Relaxed structures from a DFT study of SiHBr2 adsorbed on Si-terminated ZrSi2(021) (axes c < a < b)

They can include metastable forms and reference structures, such as a clean host or a free molecule. Learned potentials proposed many of the starting structures, and made any amorphous part.

A slab (Br2HSi37Zr18), relaxed in rev-vdW-DF2 with the first 30 atoms held:
58
Lattice="9.9472 0 0 -3.7619 9.2084 0 0 0 25" pbc="T T F"
Si 2.498 0.55 6
Si 4.559 3.619 6
Si 6.621 6.689 6
Si 7.399 1.712 6.352
Si -0.487 4.781 6.352
Si 1.575 7.851 6.352
Zr 9.669 0.187 7.045
Zr 1.783 3.256 7.045
Zr 3.845 6.326 7.045
Zr 4.782 1.242 7.301
Zr 6.844 4.311 7.301
Zr -1.041 7.381 7.301
Si -0.833 2.787 7.994
Si 1.229 5.856 7.994
Si 3.291 8.926 7.994
Si 2.007 0.879 8.345
Si 4.068 3.949 8.345
Si 6.13 7.018 8.345
Si 5.917 2.707 9.291
Si -1.969 5.777 9.291
Si 0.093 8.846 9.291
Si 8.756 0.8 9.642
Si 0.871 3.869 9.642
Si 2.932 6.939 9.642
Zr 3.141 2.345 10.335
Zr 5.202 5.414 10.335
Zr -2.683 8.484 10.335
Zr 6.14 0.33 10.591
Zr 8.202 3.4 10.591
Zr 0.316 6.469 10.591
Si 0.508 1.878 11.274
Si 2.568 4.957 11.28
Si 4.639 8.028 11.274
Si 5.428 3.036 11.643
Si -2.476 6.128 11.66
Si -0.424 9.183 11.66
Si 7.243 1.816 12.591
Si -0.643 4.892 12.584
Si 1.413 7.953 12.584
Si 2.247 2.916 13.026
Si 4.336 6.025 13.026
Si -3.561 9.074 12.975
Zr 4.578 1.36 13.624
Zr 6.658 4.456 13.624
Zr -1.259 7.527 13.648
Zr -0.388 2.484 13.865
Zr 1.651 5.573 13.868
Zr 3.739 8.628 13.864
Si 4.005 3.991 14.397
Si 1.807 0.956 14.522
Si 5.983 7.174 14.522
Si 7.027 1.961 14.928
Si -0.875 5.016 14.92
Si 1.211 8.121 14.92
H 1.74 5.515 16.016
Si 2.999 4.668 16.369
Br 2.147 3.06 17.662
Br 4.167 6.065 17.661

A slab (Br2HSi37Zr18), relaxed in rev-vdW-DF2 with the first 30 atoms held:
58
Lattice="9.9472 0 0 -3.7619 9.2084 0 0 0 25" pbc="T T F"
Si 2.498 0.55 6
Si 4.559 3.619 6
Si 6.621 6.689 6
Si 7.399 1.712 6.352
Si -0.487 4.781 6.352
Si 1.575 7.851 6.352
Zr 9.669 0.187 7.045
Zr 1.783 3.256 7.045
Zr 3.845 6.326 7.045
Zr 4.782 1.242 7.301
Zr 6.844 4.311 7.301
Zr -1.041 7.381 7.301
Si -0.833 2.787 7.994
Si 1.229 5.856 7.994
Si 3.291 8.926 7.994
Si 2.007 0.879 8.345
Si 4.068 3.949 8.345
Si 6.13 7.018 8.345
Si 5.917 2.707 9.291
Si -1.969 5.777 9.291
Si 0.093 8.846 9.291
Si 8.756 0.8 9.642
Si 0.871 3.869 9.642
Si 2.932 6.939 9.642
Zr 3.141 2.345 10.335
Zr 5.202 5.414 10.335
Zr -2.683 8.484 10.335
Zr 6.14 0.33 10.591
Zr 8.202 3.4 10.591
Zr 0.316 6.469 10.591
Si 0.503 1.877 11.271
Si 2.567 4.956 11.31
Si 4.637 8.03 11.275
Si 5.429 3.04 11.633
Si -2.469 6.125 11.657
Si -0.42 9.174 11.651
Si 7.241 1.82 12.589
Si -0.631 4.894 12.584
Si 1.418 7.942 12.581
Si 2.232 2.903 13.008
Si 4.345 6.044 13.033
Si -3.547 9.071 13.004
Zr 4.579 1.359 13.587
Zr 6.66 4.457 13.608
Zr -1.252 7.522 13.65
Zr -0.391 2.484 13.869
Zr 1.665 5.568 13.93
Zr 3.741 8.634 13.865
Si 3.988 3.978 14.324
Si 1.823 0.985 14.55
Si 5.974 7.173 14.556
Si 7.01 1.968 14.925
Si -0.879 5.014 14.914
Si 1.206 8.143 14.907
Si 3.715 3.971 16.618
Br 2.013 5.455 17.04
H 3.291 2.711 17.293
Br 5.555 4.678 17.7

A slab (Br2HSi37Zr18), relaxed in rev-vdW-DF2 with the first 30 atoms held:
58
Lattice="9.9472 0 0 -3.7619 9.2084 0 0 0 25" pbc="T T F"
Si 2.498 0.55 6
Si 4.559 3.619 6
Si 6.621 6.689 6
Si 7.399 1.712 6.352
Si -0.487 4.781 6.352
Si 1.575 7.851 6.352
Zr 9.669 0.187 7.045
Zr 1.783 3.256 7.045
Zr 3.845 6.326 7.045
Zr 4.782 1.242 7.301
Zr 6.844 4.311 7.301
Zr -1.041 7.381 7.301
Si -0.833 2.787 7.994
Si 1.229 5.856 7.994
Si 3.291 8.926 7.994
Si 2.007 0.879 8.345
Si 4.068 3.949 8.345
Si 6.13 7.018 8.345
Si 5.917 2.707 9.291
Si -1.969 5.777 9.291
Si 0.093 8.846 9.291
Si 8.756 0.8 9.642
Si 0.871 3.869 9.642
Si 2.932 6.939 9.642
Zr 3.141 2.345 10.335
Zr 5.202 5.414 10.335
Zr -2.683 8.484 10.335
Zr 6.14 0.33 10.591
Zr 8.202 3.4 10.591
Zr 0.316 6.469 10.591
Si 0.499 1.879 11.26
Si 2.573 4.955 11.27
Si 4.637 8.028 11.262
Si 5.424 3.057 11.661
Si -2.498 6.12 11.679
Si -0.428 9.189 11.658
Si 7.23 1.829 12.594
Si -0.667 4.901 12.586
Si 1.402 7.964 12.577
Si 2.21 2.891 12.991
Si 4.355 6.043 13.026
Si -3.571 9.103 12.951
Zr 4.572 1.363 13.629
Zr -1.272 7.543 13.647
Zr 6.652 4.46 13.727
Zr 1.66 5.57 13.786
Zr -0.396 2.494 13.871
Zr 3.732 8.624 13.855
Si 3.906 4.006 14.313
Si 1.792 0.963 14.527
Si 5.992 7.245 14.518
Si 7.021 1.93 14.933
Si -0.803 5.047 14.928
Si 1.207 8.08 14.916
Si 3.899 4.291 16.614
Br 6.143 4.784 16.896
H 3.197 5.391 17.337
Br 3.458 2.405 17.737

A slab (Br2HSi37Zr18), relaxed in rev-vdW-DF2 with the first 30 atoms held:
58
Lattice="9.9472 0 0 -3.7619 9.2084 0 0 0 25" pbc="T T F"
Si 2.498 0.55 6
Si 4.559 3.619 6
Si 6.621 6.689 6
Si 7.399 1.712 6.352
Si -0.487 4.781 6.352
Si 1.575 7.851 6.352
Zr 9.669 0.187 7.045
Zr 1.783 3.256 7.045
Zr 3.845 6.326 7.045
Zr 4.782 1.242 7.301
Zr 6.844 4.311 7.301
Zr -1.041 7.381 7.301
Si -0.833 2.787 7.994
Si 1.229 5.856 7.994
Si 3.291 8.926 7.994
Si 2.007 0.879 8.345
Si 4.068 3.949 8.345
Si 6.13 7.018 8.345
Si 5.917 2.707 9.291
Si -1.969 5.777 9.291
Si 0.093 8.846 9.291
Si 8.756 0.8 9.642
Si 0.871 3.869 9.642
Si 2.932 6.939 9.642
Zr 3.141 2.345 10.335
Zr 5.202 5.414 10.335
Zr -2.683 8.484 10.335
Zr 6.14 0.33 10.591
Zr 8.202 3.4 10.591
Zr 0.316 6.469 10.591
Si 0.513 1.891 11.274
Si 2.564 4.946 11.271
Si 4.628 8.026 11.31
Si -2.456 6.109 11.633
Si 5.403 3.035 11.651
Si -0.408 9.195 11.657
Si 7.241 1.803 12.581
Si -0.645 4.889 12.589
Si 1.431 7.963 12.583
Si 2.276 2.932 13.004
Si 4.294 5.973 13.009
Si -3.541 9.113 13.034
Zr 6.641 4.429 13.586
Zr -1.226 7.526 13.608
Zr 4.571 1.384 13.65
Zr -0.383 2.495 13.865
Zr 1.671 5.554 13.869
Zr 3.725 8.639 13.931
Si 6.049 7.046 14.324
Si 1.85 1.035 14.557
Si 3.884 4.054 14.55
Si 7.029 2.006 14.906
Si -0.875 5.038 14.925
Si 1.182 8.084 14.913
Si 5.776 7.035 16.617
Br 4.08 8.528 17.028
H 5.34 5.777 17.287
Br -2.336 7.741 17.706

A slab (Br2HSi37Zr18), relaxed in rev-vdW-DF2 with the first 30 atoms held:
58
Lattice="9.9472 0 0 -3.7619 9.2084 0 0 0 25" pbc="T T F"
Si 2.498 0.55 6
Si 4.559 3.619 6
Si 6.621 6.689 6
Si 7.399 1.712 6.352
Si -0.487 4.781 6.352
Si 1.575 7.851 6.352
Zr 9.669 0.187 7.045
Zr 1.783 3.256 7.045
Zr 3.845 6.326 7.045
Zr 4.782 1.242 7.301
Zr 6.844 4.311 7.301
Zr -1.041 7.381 7.301
Si -0.833 2.787 7.994
Si 1.229 5.856 7.994
Si 3.291 8.926 7.994
Si 2.007 0.879 8.345
Si 4.068 3.949 8.345
Si 6.13 7.018 8.345
Si 5.917 2.707 9.291
Si -1.969 5.777 9.291
Si 0.093 8.846 9.291
Si 8.756 0.8 9.642
Si 0.871 3.869 9.642
Si 2.932 6.939 9.642
Zr 3.141 2.345 10.335
Zr 5.202 5.414 10.335
Zr -2.683 8.484 10.335
Zr 6.14 0.33 10.591
Zr 8.202 3.4 10.591
Zr 0.316 6.469 10.591
Si 0.511 1.885 11.269
Si 2.576 4.958 11.262
Si 4.623 8.018 11.261
Si 5.388 3.05 11.679
Si -2.489 6.119 11.658
Si -0.399 9.195 11.661
Si 7.218 1.831 12.586
Si -0.659 4.894 12.577
Si 1.407 7.968 12.593
Si 2.293 2.974 13.024
Si 4.314 6.032 12.952
Si -3.614 9.03 12.991
Zr 6.614 4.473 13.648
Zr -1.252 7.502 13.629
Zr 4.591 1.39 13.727
Zr -0.401 2.501 13.786
Zr 1.671 5.554 13.855
Zr 3.728 8.633 13.872
Si 1.845 0.937 14.312
Si 3.929 4.174 14.52
Si 5.916 7.103 14.527
Si 7.083 1.977 14.929
Si -0.853 5.01 14.917
Si 1.198 8.069 14.933
Si 1.839 1.227 16.613
Br 4.083 1.711 16.905
H 1.139 2.331 17.334
Br -2.377 8.551 17.734
